Relaxed surfaces of WGaO6H3 (P63)

Miller indices refer to the conventional cell with roughly a = 5.3 Å, c = 9.6 Å. A slab's termination, or an adsorbate's site, needn't be the most stable one. Unless it was free, the lattice is the bulk crystal's, which may come from another functional.

A (10-10) slab (6 Ga, 18 H, 36 O and 6 W atoms), relaxed in r2SCAN+rVV10:
66
Lattice="5.2851 0 0 0 9.6501 0 0 0 28.4792" pbc="T T F"
H 4.462 0.935 6.826
O 5.277 1.264 7.216
O 5.077 5.316 7.278
W 0.08 5.595 8.926
Ga 0.017 1.164 8.978
H 1.835 3.112 9.189
O 1.703 4.789 9.165
O 3.915 6.962 9.184
H 3.876 7.95 9.158
O 1.679 2.146 9.309
O 3.703 9.551 9.307
O 1.191 7.024 9.811
O 4.269 4.633 10.01
H 0.992 7.978 9.966
O 1.057 9.613 10.077
O 4.194 2.092 10.22
H 4.167 3.089 10.236
Ga 2.742 5.91 10.346
W 2.645 0.782 10.461
H 1.955 3.045 11.887
O 2.157 4.763 11.888
O 3.242 6.896 11.939
O 2.06 2.073 11.968
H 3.324 7.874 12.007
O 3.12 9.579 11.992
W 2.659 5.58 13.42
Ga 2.625 1.084 13.532
O 1.093 6.892 13.648
H 1.103 7.873 13.59
H 4.396 3.044 13.747
O 4.238 4.752 13.733
O 4.285 2.072 13.833
O 1.044 9.561 13.863
O 1.599 4.736 14.616
O 3.643 6.897 14.646
H 3.532 7.869 14.732
O 3.689 9.577 14.746
O 1.55 2.067 14.831
H 1.54 3.048 14.889
Ga 0.018 5.909 14.947
W 5.268 0.755 15.059
O 4.685 2.071 16.541
H 4.604 3.049 16.472
O 4.808 4.754 16.487
O 0.583 6.898 16.512
H 0.687 7.87 16.592
O 0.485 9.588 16.592
W 5.283 5.607 18.018
Ga 5.186 1.085 18.133
H 3.76 7.914 18.243
O 3.733 6.917 18.259
O 1.586 4.788 18.402
H 1.65 3.153 18.513
O 3.658 9.458 18.47
O 1.452 2.199 18.668
O 4.225 4.725 19.172
O 0.964 6.971 19.17
O 4.013 2.137 19.296
H 4.051 3.125 19.322
H 0.807 7.937 19.29
O 0.94 9.614 19.314
Ga 2.625 5.989 19.501
W 2.563 0.77 19.553
O 2.85 0.491 21.201
O 2.651 6.089 21.263
H 3.466 5.76 21.653

A (10-10) slab (6 Ga, 18 H, 36 O and 6 W atoms), relaxed in r2SCAN+rVV10:
66
Lattice="5.2851 0 0 0 9.6501 0 0 0 28.6961" pbc="T T F"
H 0.453 1.822 6.879
O 5.054 1.334 7.348
O 5.077 5.374 7.4
W 0.085 5.728 9.034
Ga 0.016 1.302 9.097
H 3.895 8.09 9.237
H 1.849 3.264 9.322
O 1.716 4.935 9.281
O 3.924 7.102 9.254
O 1.696 2.294 9.412
O 3.731 0.045 9.456
O 1.199 7.174 9.898
O 4.287 4.791 10.143
H 1.005 8.13 10.05
O 1.075 0.108 10.181
O 4.211 2.239 10.353
H 4.184 3.233 10.373
Ga 2.75 6.074 10.446
W 2.654 0.934 10.582
H 1.957 3.21 11.99
O 2.166 4.931 11.993
O 3.256 7.064 12.03
O 3.109 0.091 12.124
O 2.055 2.237 12.074
H 3.331 8.042 12.105
W 2.675 5.752 13.519
Ga 2.608 1.256 13.65
H 1.114 8.048 13.697
O 4.257 4.927 13.826
O 1.111 7.067 13.752
H 4.388 3.216 13.859
O 1.024 0.084 13.976
O 4.266 2.246 13.958
O 1.619 4.909 14.72
O 3.662 7.071 14.738
H 3.539 8.041 14.837
O 3.67 0.102 14.87
O 1.531 2.242 14.945
H 1.528 3.223 15
Ga 0.034 6.081 15.046
W 5.252 0.927 15.177
H 4.596 3.217 16.591
O 4.818 4.916 16.572
O 0.588 7.062 16.622
O 0.477 0.106 16.703
O 4.672 2.239 16.666
H 0.686 8.035 16.706
W 5.273 5.759 18.114
Ga 5.178 1.249 18.25
O 3.716 7.064 18.343
H 3.744 8.058 18.323
O 1.568 4.933 18.515
H 1.637 3.305 18.646
O 3.641 9.616 18.553
O 1.443 2.348 18.798
O 4.197 4.87 19.24
O 0.946 7.119 19.284
O 0.927 0.11 19.415
O 4.003 2.277 19.442
H 0.793 8.089 19.375
H 4.032 3.265 19.459
Ga 2.626 6.128 19.599
W 2.557 0.903 19.662
O 2.85 0.549 21.296
O 2.873 6.159 21.348
H 2.189 6.647 21.817

A (31-40) slab (18 Ga, 54 H, 108 O and 18 W atoms), relaxed in r2SCAN+rVV10:
198
Lattice="9.6501 0 0 0 19.0556 0 0 0 29.2427" pbc="T T F"
H 6.376 15.872 7.107
O 0.884 16.673 7.367
O 5.961 16.703 7.355
H 2.028 2.133 8.297
H 6.665 10.823 8.428
O 0.697 11.558 8.691
O 6.198 11.622 8.691
W 0.98 16.958 9.033
O 2.339 18.397 9.041
H 3.341 18.411 9.018
O 1.458 2.228 9.067
Ga 6.056 17.04 9.086
O 4.813 18.585 9.187
O 5.32 2.231 9.273
O 9.602 18.386 9.57
O 0.089 15.511 9.723
H 6.459 5.462 9.796
H 8.069 15.386 9.8
O 7.108 18.518 9.772
H 8.109 18.548 9.788
O 7.096 15.534 9.853
Ga 1.243 0.732 9.978
O 0.684 6.307 10.033
O 6.067 6.308 10.035
W 5.659 0.818 10.153
H 3.273 13.268 10.201
O 2.286 13.237 10.25
O 2.316 16.073 10.257
W 0.949 11.739 10.357
Ga 6.146 11.852 10.443
O 4.888 13.459 10.35
O 4.895 16.225 10.439
H 3.281 16.273 10.35
O 0.134 10.235 11.015
H 8.131 10.132 11.111
O 9.607 13.089 11.059
Ga 1.199 14.668 11.077
O 7.16 10.301 11.166
W 5.739 14.799 11.19
H 8.035 1.596 11.332
O 7.077 13.252 11.345
H 8.071 13.276 11.321
O 9.629 1.447 11.374
O 7.046 1.617 11.39
O 2.306 8.005 11.536
H 3.29 8.041 11.485
O 2.374 10.86 11.481
H 3.328 11.091 11.592
O 2.145 0.427 11.65
H 3.129 0.469 11.739
O 4.732 0.773 11.716
W 0.955 6.504 11.695
O 4.912 8.286 11.658
O 4.963 11.056 11.747
Ga 6.134 6.647 11.767
O 0.122 5.027 12.388
O 9.637 7.869 12.39
Ga 1.269 9.443 12.358
H 7.981 15.78 12.443
H 8.136 4.958 12.488
O 7.163 5.126 12.541
W 5.793 9.606 12.495
O 0.024 15.506 12.482
O 7.003 15.744 12.528
O 7.103 8.033 12.632
H 8.099 8.049 12.617
H 3.171 2.871 12.679
O 2.2 2.869 12.797
O 2.376 5.67 12.847
H 3.154 14.45 12.836
O 2.175 14.484 12.755
O 4.863 14.695 12.78
W 0.845 1.34 12.957
O 4.921 3.176 12.979
H 3.322 5.922 12.963
Ga 6.017 1.541 13.065
O 4.971 5.926 13.132
H 7.955 18.898 13.673
O 0.005 18.954 13.657
O 6.986 19.053 13.73
Ga 1.261 4.271 13.758
O 0.115 10.284 13.771
O 7.093 10.496 13.844
H 8.069 10.547 13.75
O 0.053 2.676 13.878
W 5.794 4.475 13.879
H 3.131 16.904 13.934
O 2.27 9.321 14.018
O 2.152 16.902 14
O 7.051 2.862 14.055
H 8.033 2.86 14.112
H 3.248 9.265 14.114
O 4.947 9.504 14.095
W 0.843 15.326 14.084
Ga 6.001 15.512 14.17
O 4.821 17.125 14.183
O 2.161 0.679 14.39
O 4.868 0.825 14.521
H 3.122 0.858 14.462
O 0.043 13.833 14.722
H 7.947 13.8 14.781
O 6.986 13.98 14.853
O 0.122 5.154 15.148
H 8.073 5.393 15.129
H 3.208 11.798 15.131
O 9.646 16.589 15.059
Ga 1.176 18.201 15.072
O 7.095 5.337 15.225
O 2.226 11.796 15.188
O 6.977 16.812 15.243
W 5.668 18.387 15.159
H 7.957 16.81 15.308
O 2.268 4.162 15.399
W 0.969 10.183 15.363
O 4.878 11.982 15.364
H 3.244 4.111 15.492
O 4.94 4.374 15.472
Ga 6.086 10.387 15.485
O 2.161 14.661 15.512
H 3.13 14.816 15.57
O 4.83 14.76 15.586
O 0.146 8.732 16.111
Ga 1.192 13.117 16.178
H 8.147 8.736 16.28
O 0.096 11.482 16.264
W 5.67 13.318 16.285
H 7.979 0.208 16.406
O 7.201 8.988 16.396
O 7.025 11.789 16.446
O 7 0.175 16.488
O 0.038 19.019 16.463
O 2.278 6.625 16.611
H 3.274 6.609 16.626
H 7.996 11.787 16.564
W 0.968 5.052 16.748
O 2.338 9.532 16.701
O 2.178 17.97 16.714
H 3.311 9.7 16.754
H 3.156 17.934 16.8
O 4.849 18.208 16.761
Ga 6.094 5.216 16.885
O 4.812 6.789 16.852
O 4.947 9.632 16.855
O 0.138 3.602 17.496
Ga 1.309 8.011 17.476
W 5.78 8.154 17.548
O 9.558 13.885 17.527
H 7.955 14.189 17.504
O 0.087 6.372 17.585
O 6.97 14.231 17.593
H 8.153 3.568 17.651
O 7.131 6.654 17.707
O 7.199 3.798 17.762
H 8.115 6.618 17.758
O 2.252 1.407 17.898
H 3.246 1.383 17.921
O 2.221 13.041 17.853
H 3.21 13.062 17.911
O 4.804 13.211 17.869
O 2.335 4.357 18.077
H 3.305 4.526 18.132
W 0.914 18.915 18.052
O 4.782 1.57 18.184
O 4.959 4.424 18.228
Ga 6.024 19.046 18.166
Ga 1.321 2.806 18.8
O 0.07 17.489 18.804
O 0.063 1.199 18.892
W 5.774 2.919 18.885
H 8.106 17.44 18.892
O 7.112 1.421 18.992
H 8.098 1.39 19.042
O 7.141 17.641 18.986
W 0.834 13.841 19.089
O 1.242 8.351 19.207
O 5.509 8.351 19.209
Ga 6.068 13.926 19.264
H 1.634 9.196 19.447
O 2.271 18.179 19.389
H 3.244 18.328 19.443
O 2.283 15.196 19.471
H 3.284 15.165 19.454
O 4.914 18.203 19.519
O 4.777 15.327 19.673
O 0.494 12.428 19.969
O 9.638 15.129 20.056
O 6.284 12.43 20.176
O 7.164 15.316 20.202
H 8.166 15.303 20.224
Ga 1.231 16.674 20.156
W 5.805 16.755 20.21
O 1.373 3.036 20.552
O 5.522 3.101 20.552
H 1.84 3.835 20.814
H 6.853 12.525 20.945
O 1.135 17.011 21.888
O 5.709 17.041 21.875
H 1.551 17.841 22.136

A (11-20) slab (8 Ga, 24 H, 48 O and 8 W atoms), relaxed in r2SCAN+rVV10:
88
Lattice="9.154 0 0 0 9.6501 0 0 0 26.1722" pbc="T T F"
H 6.916 1.983 7.148
O 2.284 0.898 7.64
O 2.371 5.872 7.571
H 3.25 6.26 7.622
O 6.493 5.407 7.79
O 6.588 1.44 7.871
H 0.154 3.374 8.63
O 9.072 4.852 8.601
O 0.162 2.378 8.747
Ga 1.413 6.085 9.039
W 7.543 5.707 9.09
O 8.956 7.154 9.141
W 1.557 1.031 9.161
Ga 7.723 1.276 9.213
O 0.038 0.002 9.307
H 8.937 8.145 9.269
O 6.404 7.087 10.046
H 6.467 8.075 10.067
O 2.753 0.152 10.244
O 2.567 7.186 10.236
H 2.759 8.154 10.239
O 6.609 0.008 10.325
O 2.081 2.406 10.529
H 1.789 3.349 10.564
O 7.062 4.755 10.559
O 1.702 4.998 10.647
O 7.461 2.204 10.878
H 7.355 3.19 10.869
H 4.823 3.183 11.069
O 4.407 4.974 11.156
O 4.795 2.223 11.251
W 2.92 5.835 11.712
Ga 5.98 6.054 11.66
Ga 3.17 1.282 11.766
W 6.228 0.883 11.857
O 4.444 7.101 12.247
O 4.676 0.091 12.337
H 4.433 8.076 12.381
O 7.3 7.014 12.739
H 1.728 8.121 12.728
O 1.748 7.14 12.802
H 7.466 7.98 12.783
O 7.421 0.06 12.948
O 1.944 0.156 12.889
O 6.31 4.885 13.224
O 2.633 4.981 13.283
O 6.431 2.189 13.433
O 2.829 2.315 13.37
H 6.265 3.155 13.39
H 2.849 3.296 13.445
H 0.144 3.251 13.791
O 9.055 4.916 13.835
O 0.133 2.276 13.926
W 7.504 5.708 14.315
Ga 1.407 6.108 14.406
W 1.657 1.01 14.46
Ga 7.751 1.229 14.512
O 8.936 7.049 14.921
O 0.17 0.148 15.016
H 8.908 8.008 15.103
O 6.27 7.029 15.294
H 6.376 8.015 15.303
O 2.875 0.173 15.525
O 2.496 7.231 15.643
H 2.788 8.174 15.608
O 6.67 9.58 15.614
O 7.122 4.833 15.848
O 2.01 2.361 15.936
H 1.818 3.329 15.933
O 1.824 4.977 15.928
O 7.327 2.262 16.126
H 7.264 3.25 16.105
H 4.794 3.32 16.903
O 4.539 4.827 16.866
O 4.775 2.329 17.032
W 3.02 5.856 17.011
Ga 6.008 6.101 16.959
W 6.188 0.882 17.082
Ga 3.164 1.26 17.133
O 4.415 7.203 17.425
H 4.423 8.199 17.542
O 4.66 0.027 17.571
O 7.143 6.265 18.302
O 7.238 0.582 18.382
O 2.293 5.723 18.532
O 2.206 1.047 18.601
H 1.327 1.435 18.551
H 6.815 6.808 19.024

A (21-30) slab (12 Ga, 36 H, 72 O and 12 W atoms), relaxed in r2SCAN+rVV10 with the first 64 atoms held:
132
Lattice="9.6501 0 0 0 13.983 0 0 0 27.499" pbc="T T F"
O 2.151 0.973 11.394
Ga 1.168 9.988 11.443
W 5.661 9.988 11.443
H 3.127 0.905 11.479
H 7.952 5.415 11.668
O 6.976 5.522 11.684
O 0.004 5.603 11.676
O 0.004 8.387 11.664
O 6.976 8.434 11.73
H 7.952 8.474 11.831
H 3.127 3.511 12.208
O 2.151 3.551 12.31
O 4.829 3.598 12.375
O 4.829 6.383 12.363
O 2.151 6.463 12.355
H 3.127 6.571 12.371
W 0.836 1.998 12.596
Ga 5.993 1.998 12.596
O 6.976 11.013 12.645
H 7.952 11.081 12.56
O 0.004 10.979 12.718
O 2.151 9.962 13.124
O 4.829 9.995 13.051
Ga 1.168 4.994 13.173
W 5.661 4.994 13.173
H 3.127 9.894 13.209
H 7.952 0.421 13.398
O 6.976 0.529 13.414
O 0.004 0.609 13.406
O 0.004 3.394 13.394
O 6.976 3.44 13.459
H 7.952 3.48 13.561
H 3.127 12.5 13.938
O 2.151 12.54 14.04
O 4.829 1.389 14.093
O 2.151 1.469 14.085
H 3.127 1.577 14.101
O 4.829 12.587 14.105
H 7.952 6.087 14.29
W 0.836 10.987 14.326
Ga 5.993 10.987 14.326
O 0.004 5.986 14.448
O 6.976 6.019 14.375
O 4.829 5.001 14.781
Ga 1.168 0 14.903
W 5.661 0 14.903
H 3.127 4.9 14.939
O 2.151 4.968 14.854
H 7.952 9.41 15.128
O 6.976 9.518 15.144
O 0.004 9.598 15.136
O 0.004 12.383 15.124
O 6.976 12.43 15.189
H 7.952 12.469 15.291
H 3.127 7.506 15.668
O 2.151 7.546 15.769
O 4.829 7.593 15.835
O 4.829 10.378 15.823
O 2.151 10.458 15.815
H 3.127 10.566 15.831
H 7.952 1.093 16.02
O 6.976 1.025 16.105
W 0.836 5.993 16.056
Ga 5.993 5.993 16.056
H 6.249 10.542 7.288
O 5.827 11.394 7.433
O 0.796 11.588 7.546
H 1.946 2.104 7.804
O 1.387 2.323 8.555
O 5.302 2.235 8.745
H 3.287 13.435 8.908
H 6.341 5.759 8.966
O 2.289 13.465 8.985
O 4.774 13.531 8.993
Ga 5.989 11.971 9.095
O 5.898 6.586 9.178
W 0.917 12.044 9.171
O 0.512 6.787 9.255
O 7.074 13.523 9.551
O 9.567 13.537 9.566
H 8.073 13.592 9.633
Ga 1.22 1.003 9.716
W 5.644 0.936 9.785
H 7.999 10.455 10.01
O 7.02 10.564 10.017
O 0.029 10.679 10.013
H 3.187 8.507 10.518
O 2.255 11.331 10.5
H 3.231 11.493 10.534
O 2.21 8.507 10.63
O 4.838 11.36 10.581
O 4.807 8.601 10.689
O 7.028 1.887 10.931
H 8.014 1.945 10.877
W 0.856 7.017 10.906
Ga 5.991 7.006 10.894
O 9.636 1.942 11.006
O 4.735 1.066 11.35
O 9.56 0.931 16.149
O 4.811 0.056 16.493
O 2.203 0.111 16.568
H 3.188 0.052 16.622
Ga 1.166 8.975 16.605
W 5.681 8.963 16.593
O 9.632 7.379 16.81
O 0.013 4.621 16.918
O 7.035 7.474 16.869
H 8.056 4.487 16.965
O 7.08 4.65 16.999
H 8.012 7.474 16.981
O 4.854 5.302 17.486
O 2.195 5.417 17.482
H 3.174 5.526 17.489
W 0.819 1.062 17.714
Ga 6.045 0.994 17.783
H 3.248 2.389 17.866
O 4.742 2.444 17.933
O 2.249 2.457 17.948
O 5.337 9.194 18.244
W 5.742 3.936 18.328
O 1.072 9.395 18.321
Ga 1.164 4.01 18.404
O 9.599 2.449 18.506
O 7.114 2.516 18.514
H 1.516 10.222 18.533
H 8.112 2.545 18.591
O 0.477 13.745 18.754
O 6.212 13.657 18.944
H 6.771 13.876 19.695
O 5.621 4.393 19.953
O 1.002 4.586 20.066
H 1.424 5.438 20.211
